Relaxed crystal structures

CuHgSe2 (P21/c), relaxed in r2SCAN:
{"group": "P2_1/c", "cell": {"a": 11.792, "b": 4.118, "c": 7.368, "beta": 85.04}, "sites": [["Cu", "4e", 0.421, 1.0722, 0.7183], ["Hg", "4e", 0.2043, 0.1872, 0.2264], ["Se", "4e", 0.0964, -0.103, -0.0258], ["Se", "4e", 0.3743, -0.0661, 0.4036]]}
